Relaxed structures from a DFT study of interstitial H near the interface of nitrided SiO2 on the polar faces of 4H-SiC

They can include metastable forms and reference structures, such as a clean host or a free molecule. Learned potentials proposed many of the starting structures, and made any amorphous part.

A periodic cell (C83H4N13O62Si122, charge -1), relaxed in r2SCAN:
284
Lattice="11.0972 0 0 -0.4268 11.089 0 -0.4669 -0.38 26.8402" pbc="T T T"
C 7.982 0.708 0.56
C 2.035 2.056 0.71
C 3.286 7.282 0.734
C 0.175 7.946 0.69
C 10.133 2.932 0.812
N 5.009 1.386 0.935
C 1.205 5.063 0.877
C 6.314 6.588 0.865
N 8.365 8.806 0.9
N 5.401 9.569 0.891
N 2.449 10.247 0.949
N 10.543 10.971 0.912
N 7.107 3.617 1.007
N 4.19 4.303 0.96
N 9.225 5.818 0.999
Si 9.727 1.133 1.321
Si 5.066 7.813 1.302
Si 1.992 8.544 1.331
Si 10.024 9.288 1.312
Si 7.092 10.008 1.264
Si 1.579 0.323 1.37
Si 6.681 1.926 1.365
Si 3.77 2.611 1.359
Si 0.767 3.333 1.427
Si 8.771 4.135 1.446
Si 5.865 4.88 1.364
Si 2.944 5.518 1.437
Si 7.96 7.073 1.379
Si 4.146 10.754 1.374
Si -0.186 6.248 1.468
C 9.679 1.138 3.227
C 4.962 7.806 3.245
C 1.979 8.506 3.237
C 10.12 9.248 3.227
C 7.122 10.036 3.201
C 1.576 0.386 3.26
C 6.706 1.863 3.258
C 3.71 2.603 3.262
C 0.745 3.338 3.299
C 8.833 4.094 3.314
C 5.848 4.835 3.29
C 2.878 5.568 3.308
C -0.127 6.294 3.323
C 7.994 7.071 3.293
C 4.133 10.745 3.265
Si 6.27 0.147 3.884
Si 3.286 0.883 3.893
Si 0.296 1.611 3.888
Si 8.402 2.361 3.894
Si 5.427 3.114 3.891
Si 2.454 3.838 3.915
Si 10.544 4.568 3.925
Si 7.544 5.345 3.911
Si 4.587 6.077 3.902
Si 1.586 6.792 3.906
Si 9.681 7.544 3.911
Si 6.688 8.296 3.861
Si 3.699 9.017 3.881
Si 0.714 9.744 3.877
Si 8.828 10.49 3.853
C 6.271 0.144 5.793
C 3.286 0.884 5.794
C 0.297 1.615 5.785
C 8.41 2.357 5.793
C 5.429 3.101 5.793
C 2.445 3.841 5.805
C 10.549 4.577 5.81
C 7.555 5.332 5.806
C 4.577 6.07 5.802
C 1.585 6.799 5.805
C 9.691 7.545 5.807
C 6.693 8.29 5.782
C 3.699 9.019 5.795
C 0.723 9.746 5.782
C 8.832 10.487 5.765
Si 1.579 0.379 6.398
Si 9.686 1.117 6.395
Si 6.702 1.867 6.414
Si 3.727 2.609 6.41
Si 0.734 3.343 6.408
Si 8.829 4.093 6.403
Si 5.85 4.832 6.416
Si 2.876 5.572 6.413
Si -0.129 6.313 6.412
Si 7.977 7.057 6.414
Si 4.99 7.793 6.414
Si 2.002 8.522 6.425
Si 10.115 9.265 6.413
Si 7.124 10.004 6.407
Si 4.136 10.739 6.416
C 1.583 0.373 8.285
C 9.689 1.112 8.28
C 6.706 1.87 8.312
C 3.732 2.612 8.296
C 0.735 3.344 8.296
C 8.827 4.096 8.284
C 5.848 4.829 8.315
C 2.876 5.57 8.3
C -0.133 6.315 8.296
C 7.981 7.052 8.318
C 4.991 7.785 8.316
C 2.002 8.518 8.33
C 10.118 9.269 8.314
C 7.126 10.002 8.309
C 4.138 10.737 8.319
Si -0.118 -0.098 8.935
Si 7.986 0.637 8.935
Si 4.997 1.375 8.94
Si 2.034 2.087 8.888
Si 10.093 2.846 8.869
Si 7.131 3.601 8.935
Si 4.145 4.336 8.946
Si 1.163 5.103 8.892
Si 9.267 5.812 8.933
Si 6.272 6.554 8.943
Si 8.411 8.779 8.941
Si 5.42 9.502 8.946
Si 3.288 7.287 8.956
Si 0.29 8.029 8.954
Si 2.429 10.243 8.954
C 10.087 2.843 10.724
C -0.109 -0.089 10.846
C 7.99 0.64 10.838
C 4.994 1.375 10.839
C 2.045 2.077 10.754
C 7.14 3.605 10.836
C 1.166 5.113 10.758
C 9.273 5.808 10.842
C 6.277 6.552 10.846
C 8.416 8.786 10.841
C 4.149 4.336 10.861
C 3.281 7.278 10.868
C 0.28 8.025 10.868
C 5.416 9.491 10.852
C 2.424 10.237 10.87
Si 0.733 3.342 11.157
Si 9.71 1.151 11.442
Si 6.702 1.88 11.444
Si 8.866 4.071 11.443
Si 7.992 7.055 11.442
Si 1.59 0.402 11.502
Si 3.706 2.609 11.463
Si 5.867 4.83 11.481
Si 2.847 5.548 11.49
Si -0.12 6.284 11.492
Si 4.988 7.758 11.495
Si 1.987 8.504 11.489
Si 10.12 9.289 11.481
Si 7.122 10.006 11.458
Si 4.142 10.734 11.462
C 0.736 3.335 12.884
C 9.728 1.178 13.347
C 6.688 1.89 13.316
C 8.003 7.065 13.312
C 7.116 10.014 13.35
C 3.691 2.619 13.375
C 8.904 4.057 13.368
C 5.908 4.838 13.402
C 2.828 5.51 13.431
C 4.972 7.728 13.422
C 1.973 8.494 13.377
C 10.117 9.321 13.397
C 4.141 10.719 13.354
C 1.593 0.424 13.496
C -0.125 6.26 13.452
Si 6.261 0.164 13.947
Si 0.361 1.846 13.907
Si 8.408 2.365 13.937
Si 2.216 3.743 13.896
Si -0.371 4.391 13.909
Si 7.666 5.338 13.934
Si 3.69 8.991 13.931
Si 3.335 0.893 14.001
Si 5.426 3.132 13.992
Si 9.682 7.592 13.966
Si 6.702 8.27 13.979
Si 8.808 10.561 13.958
Si 4.553 5.968 14.059
Si 1.573 6.742 14.083
Si 0.725 9.752 14.076
C 0.74 3.308 15.206
H 6.714 8.263 15.461
O 3.635 0.968 15.626
O 8.387 2.197 15.579
O 7.96 5.463 15.55
O 3.502 8.953 15.556
O 8.557 10.745 15.597
N 6.306 0.407 15.693
O 4.541 5.675 15.702
N 9.517 7.79 15.681
N 5.379 3.101 15.756
N 0.753 9.439 15.827
N 1.646 6.806 15.862
Si 7.923 0.759 16.209
Si 5.056 1.456 16.283
H 0.726 3.283 16.295
Si 2.151 8.447 16.299
Si 8.992 6.337 16.442
Si 5.008 4.491 16.735
O 10.363 5.46 16.715
Si -0.602 8.788 16.707
Si 0.629 6.263 17.174
O 6.112 5.187 17.712
O 0.053 7.693 17.727
O 7.91 0.879 17.791
O 3.92 3.911 17.834
O 8.211 6.797 17.751
O 2.627 8.428 17.823
O 9.796 9.705 17.841
O 4.885 1.478 17.892
Si 6.864 6.363 18.522
O 1.206 5.665 18.589
Si 4.002 2.559 18.742
O 5.948 7.688 18.709
O 0.275 0.667 18.887
O 2.514 1.992 19.007
Si 10.02 10.466 19.247
Si 7.624 0.386 19.297
O 6.016 10.355 19.331
Si 2.484 8.859 19.359
O 2.078 10.424 19.359
Si 1.728 0.735 19.61
Si 5.543 8.851 19.768
O 8.567 10.807 19.788
O 7.43 5.81 19.922
O 10.149 6.171 19.999
Si 0.687 6.384 19.996
O 3.952 8.784 20.024
O 1.432 7.847 20.072
O 7.436 1.727 20.172
O 4.712 2.733 20.166
O -0.374 9.795 20.585
Si 8.821 5.527 20.702
O 8.876 3.906 20.889
O 1.452 0.819 21.216
O 6.269 8.479 21.156
Si 7.894 2.71 21.39
O 1.148 5.702 21.386
Si 5.096 2.488 21.713
Si 0.22 10.638 21.87
O 6.484 3.305 21.968
O 5.451 0.959 22.14
O 8.695 6.234 22.133
O 7.568 10.528 22.144
O 8.689 1.881 22.535
Si 6.679 9.24 22.511
O 3.795 2.872 22.574
O 10.527 0.037 22.788
O 1.252 9.84 22.833
Si 8.979 0.361 23.029
Si 1.25 5.739 22.999
O 6.311 5.957 23.236
O 5.374 9.739 23.318
O 1.654 4.23 23.396
Si 7.755 6.669 23.352
O 7.573 8.264 23.397
O 2.387 6.776 23.493
Si 5.301 0.167 23.553
Si 3.034 3.529 23.835
O -0.121 6.136 23.752
O 3.737 0.139 23.868
Si 2.073 10.255 24.187
O 4.057 4.656 24.32
Si 5.335 5.614 24.501
O 8.618 0.004 24.579
O 8.528 6.355 24.735
O 6.141 0.849 24.775
O 4.676 7.087 24.815
Si 3.08 7.379 24.828
O 2.682 8.943 24.886
O 2.592 2.478 24.981
Si 10.066 6.012 25.091
O 1.548 0.044 25.157
O -0.075 2.068 25.215
O 8.273 2.347 25.358
O 6.245 4.684 25.448
Si 7.594 0.855 25.535
O 10.004 4.423 25.453
Si 1.418 1.586 25.676
Si 9.74 2.87 25.835
H 7.038 5.089 25.811
O -0.406 7.144 26.109
O 2.503 6.652 26.159
H 0.792 4.693 26.627

A periodic cell (C83H4N13O62Si122, net moment 1 μB), relaxed in r2SCAN:
284
Lattice="11.0972 0 0 -0.4268 11.089 0 -0.4669 -0.38 26.8402" pbc="T T T"
C 7.989 0.688 0.553
C 2.028 2.055 0.718
C 3.281 7.284 0.703
C 0.203 7.942 0.691
C 10.129 2.933 0.804
C 6.337 6.51 0.756
N 5.006 1.371 0.928
C 1.213 5.053 0.867
N 8.374 8.779 0.893
N 5.405 9.56 0.873
N 2.449 10.244 0.946
N 10.544 10.965 0.903
N 7.096 3.601 0.977
N 4.193 4.279 0.976
N 9.248 5.817 1.011
Si 9.73 1.128 1.316
Si 5.024 7.847 1.285
Si 1.991 8.546 1.339
Si 10.044 9.283 1.302
Si 7.103 9.999 1.263
Si 1.577 0.319 1.365
Si 6.682 1.894 1.354
Si 3.758 2.583 1.367
Si 0.764 3.326 1.43
Si 8.777 4.129 1.437
Si 5.841 4.771 1.438
Si 2.943 5.509 1.43
Si 8.046 7.069 1.406
Si 4.139 10.752 1.367
Si -0.16 6.244 1.471
C 9.683 1.127 3.22
C 6.71 1.85 3.246
C 4.991 7.767 3.202
C 1.99 8.492 3.235
C 10.124 9.233 3.216
C 7.128 10.022 3.192
C 1.577 0.373 3.255
C 3.713 2.585 3.263
C 0.745 3.328 3.297
C 8.831 4.082 3.304
C 5.855 4.822 3.305
C 2.881 5.557 3.298
C -0.12 6.281 3.322
C 7.978 7.05 3.282
C 4.141 10.727 3.254
Si 6.276 0.134 3.883
Si 3.287 0.864 3.896
Si 0.3 1.599 3.89
Si 8.407 2.346 3.894
Si 5.426 3.083 3.902
Si 2.453 3.823 3.917
Si 10.547 4.555 3.927
Si 7.556 5.322 3.926
Si 4.582 6.057 3.909
Si 1.59 6.781 3.912
Si 9.688 7.532 3.909
Si 6.698 8.291 3.864
Si 3.709 9 3.868
Si 0.72 9.733 3.879
Si 8.836 10.481 3.852
C 6.275 0.132 5.785
C 3.289 0.867 5.791
C 0.3 1.601 5.782
C 8.411 2.345 5.788
C 5.432 3.087 5.792
C 2.447 3.828 5.801
C 10.548 4.563 5.806
C 7.557 5.318 5.807
C 4.579 6.057 5.797
C 1.587 6.785 5.803
C 9.687 7.531 5.796
C 6.694 8.276 5.774
C 3.71 8.998 5.777
C 0.726 9.731 5.777
C 8.835 10.474 5.759
Si 1.581 0.365 6.402
Si 9.689 1.104 6.398
Si 6.706 1.854 6.419
Si 3.727 2.594 6.415
Si 0.735 3.329 6.412
Si 8.833 4.078 6.41
Si 5.851 4.818 6.424
Si 2.875 5.557 6.419
Si -0.129 6.298 6.414
Si 7.978 7.044 6.421
Si 4.994 7.778 6.42
Si 2.007 8.508 6.425
Si 10.117 9.252 6.414
Si 7.128 9.993 6.409
Si 4.14 10.723 6.415
C 1.584 0.361 8.284
C 9.689 1.1 8.278
C 6.706 1.857 8.31
C 3.733 2.599 8.294
C 0.736 3.332 8.294
C 8.827 4.084 8.284
C 5.848 4.817 8.314
C 2.878 5.558 8.299
C -0.133 6.304 8.292
C 7.981 7.04 8.315
C 4.992 7.773 8.313
C 2.006 8.507 8.325
C 10.119 9.256 8.309
C 7.126 9.99 8.305
C 4.139 10.722 8.314
Si -0.117 -0.11 8.939
Si 7.986 0.625 8.938
Si 4.997 1.362 8.943
Si 2.034 2.075 8.893
Si 10.093 2.834 8.872
Si 7.131 3.588 8.94
Si 1.163 5.091 8.896
Si 9.267 5.801 8.937
Si 6.272 6.542 8.948
Si 8.412 8.768 8.944
Si 4.144 4.322 8.952
Si 3.288 7.275 8.961
Si 0.292 8.018 8.956
Si 5.42 9.491 8.95
Si 2.43 10.231 8.958
C 10.086 2.833 10.723
C -0.109 -0.1 10.846
C 7.988 0.63 10.837
C 4.992 1.363 10.84
C 2.044 2.065 10.755
C 7.138 3.594 10.836
C 1.165 5.103 10.758
C 9.271 5.798 10.84
C 6.275 6.542 10.845
C 8.414 8.776 10.839
C 4.146 4.325 10.863
C 3.279 7.267 10.869
C 0.279 8.015 10.866
C 5.414 9.481 10.852
C 2.423 10.226 10.872
Si 0.732 3.331 11.162
Si 9.709 1.141 11.445
Si 6.7 1.869 11.449
Si 8.865 4.061 11.446
Si 7.99 7.045 11.445
Si 1.59 0.391 11.51
Si 3.704 2.597 11.47
Si 5.865 4.819 11.486
Si 2.845 5.537 11.498
Si -0.121 6.273 11.496
Si 4.986 7.749 11.501
Si 1.984 8.492 11.496
Si 10.118 9.278 11.484
Si 7.119 9.996 11.463
Si 4.14 10.723 11.471
C 0.734 3.326 12.887
C 9.726 1.168 13.345
C 6.684 1.881 13.319
C 7.998 7.056 13.311
C 3.689 2.608 13.381
C 8.901 4.048 13.367
C 5.904 4.829 13.402
C 2.825 5.501 13.438
C 4.968 7.721 13.424
C 1.968 8.483 13.382
C 10.112 9.31 13.395
C 7.11 10.006 13.352
C 4.137 10.71 13.363
C 1.592 0.414 13.503
C -0.128 6.25 13.453
Si 0.358 1.836 13.911
Si 8.406 2.356 13.936
Si 2.213 3.733 13.902
Si -0.374 4.38 13.913
Si 7.662 5.329 13.935
Si 3.684 8.982 13.94
Si 6.255 0.158 13.958
Si 3.334 0.885 14.019
Si 5.423 3.125 13.999
Si 9.677 7.581 13.967
Si 6.699 8.261 13.982
Si 8.804 10.552 13.956
Si 4.552 5.961 14.065
Si 1.567 6.731 14.094
Si 0.718 9.742 14.081
C 0.735 3.298 15.209
H 6.711 8.254 15.463
O 3.639 0.967 15.646
O 8.389 2.191 15.577
O 7.953 5.452 15.551
O 3.488 8.943 15.565
O 8.555 10.738 15.593
N 6.302 0.408 15.704
O 4.552 5.681 15.707
N 9.505 7.776 15.679
N 5.376 3.103 15.762
N 0.736 9.43 15.831
N 1.634 6.797 15.875
Si 7.924 0.754 16.206
Si 5.059 1.464 16.307
H 0.72 3.272 16.298
Si 2.135 8.44 16.307
Si 8.989 6.321 16.442
Si 5.014 4.495 16.742
O 10.361 5.446 16.712
Si -0.623 8.778 16.709
Si 0.612 6.259 17.19
O 6.13 5.169 17.719
O 0.03 7.688 17.736
O 7.918 0.872 17.786
O 3.919 3.935 17.844
O 8.229 6.772 17.766
O 2.594 8.427 17.834
O 9.751 9.69 17.835
O 4.911 1.52 17.925
Si 6.877 6.348 18.529
O 1.158 5.659 18.619
O 5.956 7.674 18.686
O 0.289 0.646 18.821
Si 4 2.593 18.766
O 2.516 1.993 18.972
Si 10.011 10.473 19.221
Si 7.623 0.388 19.29
O 6.032 10.339 19.333
Si 2.474 8.856 19.372
O 2.086 10.426 19.389
Si 1.725 0.742 19.572
Si 5.542 8.832 19.743
O 9.009 -0.232 19.802
O 7.43 5.808 19.941
Si 0.677 6.382 20.033
O 3.953 8.772 20.006
O 10.134 6.223 20.123
O 1.433 7.84 20.103
O 7.407 1.736 20.152
O 4.623 2.81 20.233
O -0.375 9.806 20.557
Si 8.8 5.522 20.759
O 8.928 3.894 20.874
O 6.248 8.433 21.136
O 1.409 0.87 21.171
Si 7.917 2.712 21.353
O 1.18 5.657 21.396
Si 5.126 2.627 21.757
Si 0.206 10.674 21.825
O 6.548 3.394 21.913
O 5.435 1.085 22.172
O 8.558 6.138 22.225
O 7.577 10.438 22.157
O 8.647 1.838 22.512
Si 6.602 9.203 22.495
O 10.518 0.039 22.766
O 3.983 3.14 22.763
O 1.26 9.908 22.791
Si 8.965 0.324 23.003
Si 1.273 5.776 23.001
O 5.286 9.793 23.216
Si 5.275 0.221 23.532
O 1.792 4.353 23.538
Si 7.713 6.618 23.493
O 2.335 6.906 23.456
O 7.346 8.178 23.456
O 6.358 5.741 23.651
O -0.119 6.126 23.736
O 3.716 0.219 23.875
Si 3.16 3.675 24.036
Si 2.026 10.358 24.154
O 8.633 -0.016 24.57
O 4.573 7.348 24.721
O 6.148 0.806 24.786
O 4.126 4.746 24.769
Si 5.27 5.884 24.829
O 8.611 6.518 24.814
Si 2.971 7.524 24.799
H 6.174 3.376 24.931
O 2.541 9.056 24.933
O 1.498 0.136 25.119
O 2.65 2.54 25.073
Si 10.105 6.043 25.098
O -0.049 2.163 25.21
O 8.28 2.329 25.353
Si 7.61 0.827 25.519
O 9.964 4.46 25.463
Si 1.426 1.655 25.682
Si 9.734 2.9 25.825
O 2.503 6.706 26.129
O -0.307 7.138 26.121
O 6.113 5.86 26.203
H 0.789 4.68 26.617

A periodic cell (C83H4N13O62Si122, net moment 1 μB), relaxed in r2SCAN:
284
Lattice="11.0972 0 0 -0.4268 11.089 0 -0.4669 -0.38 26.8402" pbc="T T T"
C 7.983 0.669 0.561
C 2.01 2.052 0.711
C 6.341 6.503 0.75
C 3.279 7.281 0.697
C 0.202 7.942 0.698
C 10.116 2.938 0.81
N 4.997 1.378 0.906
N 7.117 3.593 0.903
C 1.213 5.046 0.857
N 8.367 8.78 0.896
N 5.401 9.547 0.858
N 2.45 10.243 0.941
N 10.541 10.958 0.898
N 4.192 4.278 0.962
N 9.254 5.817 1.008
Si 9.732 1.118 1.316
Si 5.022 7.84 1.276
Si 1.993 8.544 1.34
Si 10.041 9.278 1.31
Si 7.083 9.993 1.287
Si 1.574 0.31 1.37
Si 6.669 1.857 1.374
Si 3.752 2.583 1.357
Si 0.766 3.327 1.439
Si 5.84 4.776 1.425
Si 2.944 5.512 1.428
Si 8.046 7.071 1.41
Si 4.151 10.751 1.371
Si 8.796 4.144 1.484
Si -0.154 6.242 1.479
C 9.682 1.124 3.216
C 6.713 1.858 3.246
C 4.996 7.765 3.196
C 1.995 8.49 3.233
C 10.127 9.23 3.215
C 7.13 10.019 3.198
C 1.577 0.372 3.252
C 3.713 2.583 3.252
C 0.746 3.326 3.297
C 8.832 4.079 3.321
C 5.863 4.815 3.287
C 2.881 5.554 3.293
C -0.119 6.283 3.324
C 7.977 7.045 3.28
C 4.143 10.728 3.252
Si 6.277 0.134 3.866
Si 3.288 0.86 3.889
Si 0.303 1.593 3.888
Si 8.407 2.345 3.894
Si 5.429 3.085 3.899
Si 2.458 3.821 3.914
Si 10.552 4.559 3.927
Si 7.556 5.321 3.926
Si 4.587 6.052 3.895
Si 1.594 6.781 3.906
Si 9.688 7.533 3.909
Si 6.705 8.289 3.866
Si 3.712 9.002 3.863
Si 0.725 9.732 3.874
Si 8.841 10.472 3.854
C 6.283 0.133 5.778
C 3.297 0.868 5.787
C 0.307 1.602 5.781
C 8.42 2.343 5.787
C 5.438 3.087 5.788
C 2.454 3.828 5.798
C 10.557 4.563 5.806
C 7.563 5.318 5.805
C 4.589 6.056 5.787
C 1.595 6.785 5.799
C 9.694 7.531 5.796
C 6.701 8.276 5.774
C 3.719 8.998 5.773
C 0.734 9.73 5.775
C 8.844 10.475 5.76
Si 1.589 0.365 6.397
Si 9.698 1.104 6.397
Si 6.713 1.853 6.414
Si 3.734 2.594 6.411
Si 0.743 3.329 6.41
Si 8.84 4.078 6.407
Si 5.857 4.818 6.42
Si 2.884 5.558 6.412
Si -0.12 6.299 6.411
Si 7.985 7.045 6.419
Si 5.001 7.777 6.415
Si 2.015 8.508 6.419
Si 10.124 9.253 6.412
Si 7.134 9.994 6.404
Si 4.149 10.724 6.408
C 1.591 0.362 8.281
C 9.697 1.101 8.279
C 6.713 1.859 8.307
C 3.739 2.599 8.292
C 0.743 3.333 8.293
C 8.834 4.085 8.282
C 5.854 4.818 8.311
C 2.885 5.559 8.295
C -0.126 6.306 8.29
C 7.987 7.042 8.314
C 4.999 7.774 8.311
C 2.013 8.508 8.322
C 10.126 9.257 8.309
C 7.133 9.992 8.303
C 4.146 10.724 8.31
Si -0.109 -0.108 8.936
Si 7.993 0.626 8.935
Si 5.004 1.363 8.939
Si 2.041 2.076 8.89
Si 10.1 2.835 8.87
Si 7.137 3.589 8.936
Si 4.15 4.324 8.948
Si 1.171 5.092 8.892
Si 9.274 5.803 8.933
Si 6.278 6.544 8.944
Si 8.418 8.77 8.941
Si 5.427 9.492 8.946
Si 3.295 7.277 8.956
Si 0.299 8.02 8.952
Si 2.437 10.232 8.954
C 10.093 2.836 10.722
C -0.102 -0.098 10.845
C 7.995 0.633 10.836
C 4.999 1.365 10.838
C 2.051 2.068 10.754
C 7.144 3.596 10.834
C 1.172 5.106 10.756
C 9.278 5.801 10.838
C 6.281 6.544 10.843
C 8.421 8.779 10.838
C 4.153 4.327 10.86
C 3.286 7.27 10.867
C 0.286 8.017 10.864
C 5.421 9.484 10.851
C 2.431 10.228 10.87
Si 0.739 3.334 11.158
Si 9.716 1.144 11.441
Si 6.706 1.872 11.446
Si 8.872 4.065 11.441
Si 7.996 7.048 11.441
Si 1.597 0.394 11.506
Si 3.711 2.599 11.466
Si 5.872 4.822 11.481
Si 2.851 5.541 11.493
Si -0.114 6.276 11.492
Si 4.992 7.752 11.496
Si 1.991 8.495 11.493
Si 10.125 9.281 11.481
Si 7.126 9.999 11.46
Si 4.148 10.726 11.468
C 0.742 3.329 12.884
C 9.733 1.173 13.343
C 6.691 1.886 13.319
C 8.005 7.06 13.309
C 3.696 2.612 13.38
C 8.908 4.053 13.364
C 5.91 4.834 13.399
C 2.831 5.505 13.435
C 4.975 7.725 13.421
C 1.974 8.488 13.382
C 10.12 9.314 13.395
C 7.118 10.01 13.352
C 4.145 10.714 13.363
C 1.6 0.418 13.503
C -0.122 6.255 13.451
Si 0.365 1.84 13.909
Si 8.414 2.362 13.931
Si 2.22 3.738 13.899
Si -0.368 4.385 13.908
Si 7.668 5.333 13.931
Si 3.691 8.985 13.938
Si 6.264 0.162 13.956
Si 3.342 0.889 14.015
Si 5.429 3.131 13.995
Si 9.684 7.586 13.963
Si 6.705 8.265 13.979
Si 8.813 10.556 13.954
Si 4.558 5.967 14.058
Si 1.573 6.734 14.089
Si 0.725 9.747 14.08
C 0.742 3.304 15.206
H 6.717 8.257 15.461
O 3.648 0.971 15.643
O 8.399 2.2 15.574
O 7.953 5.457 15.55
O 3.495 8.945 15.564
O 8.566 10.744 15.594
N 6.314 0.415 15.706
O 4.556 5.689 15.703
N 9.512 7.782 15.679
N 5.384 3.11 15.761
N 0.744 9.436 15.835
N 1.635 6.8 15.873
Si 7.937 0.764 16.202
Si 5.067 1.47 16.3
H 0.726 3.28 16.296
Si 2.142 8.441 16.303
Si 8.988 6.328 16.438
Si 5.013 4.504 16.735
O 10.357 5.453 16.719
Si -0.618 8.784 16.709
Si 0.613 6.265 17.186
O 6.116 5.186 17.725
O 0.037 7.696 17.739
O 7.948 0.889 17.785
O 3.913 3.94 17.834
O 8.223 6.785 17.759
O 2.611 8.413 17.831
O 9.751 9.691 17.841
O 4.912 1.525 17.919
Si 6.865 6.375 18.518
O 1.156 5.666 18.619
Si 3.987 2.594 18.745
O 5.949 7.707 18.672
O 0.256 0.66 18.844
O 2.502 1.992 18.947
Si 9.992 10.471 19.23
Si 7.623 0.405 19.28
O 6.009 10.382 19.311
Si 2.476 8.861 19.361
O 2.063 10.425 19.353
Si 1.713 0.744 19.556
Si 5.54 8.87 19.724
O 8.98 -0.26 19.821
O 7.414 5.854 19.942
Si 0.674 6.397 20.024
O 3.955 8.802 20.011
O 10.129 6.255 20.116
O 1.44 7.849 20.104
O 7.423 1.75 20.156
O 4.604 2.802 20.219
O -0.388 9.81 20.567
Si 8.788 5.568 20.748
O 8.902 3.938 20.867
O 6.288 8.496 21.105
O 1.431 0.864 21.164
Si 7.899 2.753 21.344
O 1.166 5.666 21.391
Si 5.1 2.624 21.74
Si 0.205 10.686 21.82
O 6.516 3.405 21.904
O 5.431 1.087 22.165
O 8.555 6.185 22.216
O 7.553 10.497 22.26
O 8.638 1.916 22.534
Si 6.589 9.228 22.494
O 10.517 0.097 22.745
O 3.949 3.114 22.747
O 1.235 9.906 22.799
Si 8.98 0.409 23.015
Si 1.267 5.797 22.993
O 5.238 9.78 23.185
O 2.315 6.938 23.444
Si 5.242 0.209 23.506
O 1.805 4.387 23.542
Si 7.706 6.637 23.491
O 7.307 8.192 23.461
O 6.381 5.719 23.657
O -0.129 6.126 23.731
O 3.689 0.236 23.866
Si 3.152 3.667 24.03
Si 2.008 10.36 24.157
O 8.724 0.185 24.624
O 4.566 7.319 24.679
O 6.143 0.763 24.771
O 4.187 4.673 24.762
Si 5.274 5.868 24.821
O 8.611 6.556 24.808
Si 2.969 7.53 24.792
O 2.561 9.069 24.927
O 1.465 0.135 25.108
O 2.595 2.54 25.051
Si 10.101 6.075 25.096
O -0.112 2.142 25.192
O 9.917 4.473 25.434
O 8.082 2.458 25.459
Si 7.551 0.746 25.576
Si 1.392 1.646 25.686
Si 9.769 2.946 25.879
H 7.451 2.992 26.051
O 2.509 6.703 26.114
O -0.301 7.143 26.12
O 6.119 5.847 26.191
H 0.803 4.687 26.607
